Relaxed point defects in SnGe3Te4 (R3m)

Each is one defect in a periodic cell, named by the atoms that it adds and removes. Nearby atoms may have rearranged, and its site needn't be the most stable one. Unless it was free, the lattice is the bulk crystal's, which may come from another functional.

One interstitial Mg atom (Ge18MgSn6Te24, charge +2), relaxed in HSE06:
49
Lattice="0 -9.8076 -3.6896 0 0 11.0689 -12.7404 -2.4519 -3.6896" pbc="T T T"
Te -10.619 -11.122 -5.355
Te -12.579 -7.438 -5.368
Ge -12.69 -9.827 -3.985
Ge -4.194 -9.753 -3.857
Ge -10.538 -6.128 -3.928
Sn -8.59 -9.76 -3.661
Te -2.073 -8.681 -1.691
Te -12.529 -4.929 -1.735
Te -10.66 -8.635 -1.637
Te -8.387 -4.928 -1.642
Te -6.546 -8.644 -1.545
Te -4.121 -4.952 -1.523
Te -6.333 -1.28 -1.48
Ge -10.536 -3.688 -0.269
Ge -10.752 -10.982 -0.17
Ge -8.573 -7.28 -0.245
Ge -6.267 -3.719 -0.155
Ge -1.993 -3.719 -0.196
Ge -6.866 -10.791 0.044
Sn -4.304 -7.427 0.03
Te -3.978 -2.69 1.83
Te -2.091 -6.31 1.961
Te -6.366 -6.226 1.985
Te -8.453 -9.836 2.069
Te -10.742 -6.137 2.086
Te -8.593 -2.365 2.251
Te -4.19 -9.738 2.374
Ge -4.164 -5.093 3.253
Ge -1.877 -1.287 3.253
Ge -6.415 -8.517 3.532
Ge -10.779 -8.432 3.544
Ge -1.998 -8.559 3.572
Sn -0.077 -4.844 3.647
Sn -12.739 -12.148 3.663
Sn -8.561 -4.877 3.719
Mg -4.474 -2.298 4.511
Te -10.574 -3.749 5.738
Te -8.372 -7.351 5.818
Te -4.216 -7.366 5.808
Te -0.002 -7.242 5.825
Te -2.165 -3.66 5.803
Te 0 -0.033 5.754
Te -6.464 -3.769 5.907
Ge -2.184 -6.065 7.19
Ge -8.551 -2.428 7.184
Ge -0.044 -2.365 7.193
Ge -6.351 -6.175 7.269
Sn -4.335 -2.398 7.723
Te -2.125 -1.298 9.516

One interstitial Mg atom (Ge18MgSn6Te24), relaxed in HSE06:
49
Lattice="0 -9.8076 -3.6896 0 0 11.0689 -12.7404 -2.4519 -3.6896" pbc="T T T"
Te -10.657 -11.21 -5.375
Ge -4.312 -9.841 -4.132
Ge -10.703 -6.359 -3.91
Sn -8.503 -9.961 -3.792
Te -6.203 -8.65 -1.988
Te -6.367 -1.282 -1.866
Te -8.441 -4.972 -1.785
Te -2.012 -8.681 -1.656
Te -0.098 -5.044 -1.622
Te -12.623 -4.909 -1.559
Te -4.27 -4.848 -1.622
Te -10.187 -8.561 -1.449
Ge -6.435 -3.65 -0.387
Ge -0.005 -7.45 -0.26
Ge -7.929 -7.432 -0.214
Ge -10.527 -3.74 -0.238
Ge -2.203 -3.674 -0.227
Ge -10.582 -10.931 -0.106
Sn -12.544 -7.406 -0.087
Sn -4.241 -7.385 -0.136
Ge -7.005 -9.474 1.128
Te -1.94 -6.279 1.924
Te -10.759 -6.267 2.11
Te -6.084 -5.959 2.05
Te -12.704 -2.59 2.088
Te -3.945 -2.568 2.119
Te -9.181 -10.254 2.243
Te -4.036 -9.626 2.245
Te -8.616 -2.442 2.279
Ge -6.203 -8.344 3.33
Ge -3.888 -4.939 3.437
Ge -1.871 -8.546 3.48
Ge -10.989 -8.56 3.604
Sn -8.488 -4.982 3.637
Mg -6.219 -1.828 3.591
Ge -1.933 -1.188 3.552
Te -4.328 -7.419 5.634
Te -8.589 -7.528 5.727
Te -10.711 -4.031 5.669
Te -2.125 -3.866 5.687
Te -6.541 -3.792 5.737
Te -0.264 -7.349 5.856
Ge -6.501 -6.444 7.197
Ge -2.357 -6.166 7.183
Sn -4.309 -2.46 7.213
Ge -0.066 -2.513 7.151
Ge -8.709 -2.886 7.286
Te -2.188 -1.363 9.31
Sn -0.056 -0.116 10.955

One interstitial Mg atom (Ge18MgSn6Te24, charge -1, atomic moments summing to 0.6 μB), relaxed in HSE06:
49
Lattice="0 -9.8076 -3.6896 0 0 11.0689 -12.7404 -2.4519 -3.6896" pbc="T T T"
Te -10.712 -11.214 -5.373
Ge -4.308 -9.818 -4.124
Ge -10.664 -6.334 -3.921
Sn -8.523 -9.926 -3.841
Te -6.245 -8.662 -2.007
Te -8.44 -4.973 -1.776
Te -2.095 -8.736 -1.671
Te -12.629 -4.965 -1.576
Te -0.095 -5.008 -1.602
Te -4.302 -4.867 -1.598
Te -10.251 -8.626 -1.488
Ge -6.465 -3.643 -0.367
Ge -0.083 -7.454 -0.285
Ge -10.6 -11.046 -0.206
Ge -8.008 -7.521 -0.225
Ge -10.561 -3.759 -0.242
Ge -2.24 -3.67 -0.208
Sn -12.578 -7.457 -0.059
Sn -4.31 -7.419 -0.116
Ge -7.057 -9.458 1.21
Te -12.663 -2.638 1.847
Te -1.964 -6.294 1.905
Te -10.693 -6.259 2.085
Te -6.116 -5.986 2.096
Te -4.001 -2.588 2.093
Te -9.279 -10.27 2.187
Te -8.558 -2.438 2.181
Te -3.927 -9.649 2.251
Ge -6.167 -8.411 3.34
Ge -1.76 -8.616 3.42
Ge -3.928 -4.951 3.433
Ge -12.736 -4.931 3.376
Mg -6.234 -1.748 3.599
Ge -1.951 -1.271 3.56
Ge -10.921 -8.517 3.692
Sn -8.498 -4.917 3.659
Te -8.533 -7.481 5.689
Te -4.249 -7.372 5.699
Te -10.682 -3.98 5.728
Te -2.07 -3.805 5.671
Te -6.511 -3.735 5.751
Te -0.212 -7.286 6.018
Ge -6.453 -6.424 7.21
Sn -4.268 -2.452 7.246
Ge -2.318 -6.089 7.255
Ge -8.651 -2.825 7.338
Te -6.395 -1.301 9.179
Te -2.208 -1.337 9.346
Sn -0.073 -0.093 11.011

One interstitial Mg atom (Ge18MgSn6Te24, charge -2), relaxed in HSE06:
49
Lattice="0 -9.8076 -3.6896 0 0 11.0689 -12.7404 -2.4519 -3.6896" pbc="T T T"
Te -10.786 -11.224 -5.397
Ge -4.363 -9.894 -4.363
Ge -10.612 -6.324 -3.854
Sn -8.483 -9.9 -3.817
Sn -0.175 -9.835 -3.623
Te -6.061 -9.006 -2.274
Te -8.457 -4.921 -1.742
Te -2.241 -8.735 -1.593
Te -4.322 -4.801 -1.551
Te -12.621 -4.986 -1.549
Te -0.061 -5.049 -1.532
Te -9.965 -8.434 -1.377
Ge -6.503 -3.508 -0.418
Ge -7.444 -7.619 -0.339
Ge -0.172 -7.533 -0.267
Ge -10.629 -10.843 -0.233
Ge -10.572 -3.724 -0.232
Ge -2.189 -3.645 -0.215
Sn -12.552 -7.499 -0.12
Sn -4.539 -7.24 0.026
Ge -6.965 -9.528 1.191
Te -2.223 -6.338 1.817
Te -12.685 -2.634 1.819
Te -9.25 -10.249 2.125
Te -10.777 -6.299 2.056
Te -4.047 -2.604 2.126
Te -3.871 -9.638 2.244
Te -8.644 -2.4 2.227
Te -6.209 -5.929 2.294
Ge -6.166 -8.48 3.35
Ge -1.748 -8.546 3.412
Ge -4.012 -4.932 3.552
Mg -6.275 -1.857 3.609
Ge -1.991 -1.282 3.605
Ge -10.84 -8.5 3.744
Sn -8.653 -4.859 3.75
Te -4.147 -7.375 5.642
Te -2.011 -3.817 5.627
Te -8.469 -7.476 5.69
Te -10.8 -3.99 5.779
Te -6.531 -3.824 5.752
Te -0.144 -7.262 6.117
Ge -0.047 -2.438 7.066
Ge -6.339 -6.575 7.209
Sn -4.258 -2.443 7.205
Ge -2.264 -6.046 7.273
Ge -8.71 -2.83 7.326
Te -6.492 -1.296 8.957
Te -2.132 -1.404 9.229

One interstitial Mg atom (Ge18MgSn6Te24, charge +1, atomic moments summing to 0.4 μB), relaxed in HSE06:
49
Lattice="0 -9.8076 -3.6896 0 0 11.0689 -12.7404 -2.4519 -3.6896" pbc="T T T"
Te -10.57 -11.179 -5.351
Te -12.542 -7.427 -5.388
Ge -12.581 -9.774 -4.008
Ge -4.145 -9.761 -3.889
Ge -10.523 -6.045 -3.836
Sn -8.51 -9.775 -3.686
Te -10.67 -8.697 -1.681
Te -8.502 -5.005 -1.724
Te -6.503 -8.674 -1.594
Te -1.973 -8.647 -1.639
Te -4.2 -5.006 -1.593
Te -12.659 -4.898 -1.583
Te -6.297 -1.299 -1.543
Ge -8.539 -7.334 -0.32
Ge -10.777 -11.021 -0.239
Ge -10.558 -3.721 -0.221
Ge -6.309 -3.733 -0.226
Ge -2.204 -3.67 -0.113
Ge -6.795 -10.832 0.019
Sn -4.251 -7.441 -0.009
Te -4.233 -2.824 1.635
Te -6.45 -6.281 1.889
Te -8.482 -9.878 2.007
Te -2.194 -6.3 2.049
Te -10.72 -6.168 2.09
Te -12.677 -9.712 2.228
Te -8.609 -2.384 2.223
Te -4.307 -9.676 2.465
Ge -4.326 -5.07 3.187
Ge -6.581 -8.521 3.525
Ge -1.722 -1.04 3.563
Sn -12.663 -12.188 3.694
Ge -2.217 -8.469 3.737
Ge -10.783 -8.386 3.7
Sn -8.538 -4.885 3.678
Sn -0.07 -4.903 3.68
Mg -4.238 -2.146 4.33
Te -0.126 -0.064 5.67
Te -4.113 -7.355 5.827
Te -10.489 -3.72 5.761
Te -6.341 -3.746 5.846
Te -2.104 -3.727 5.805
Te -8.431 -7.292 5.881
Ge -0.023 -2.39 7.13
Ge -8.421 -2.416 7.176
Ge -6.363 -6.105 7.29
Ge -2.072 -6.089 7.291
Sn -4.256 -2.41 7.653
Te -2.117 -1.304 9.541
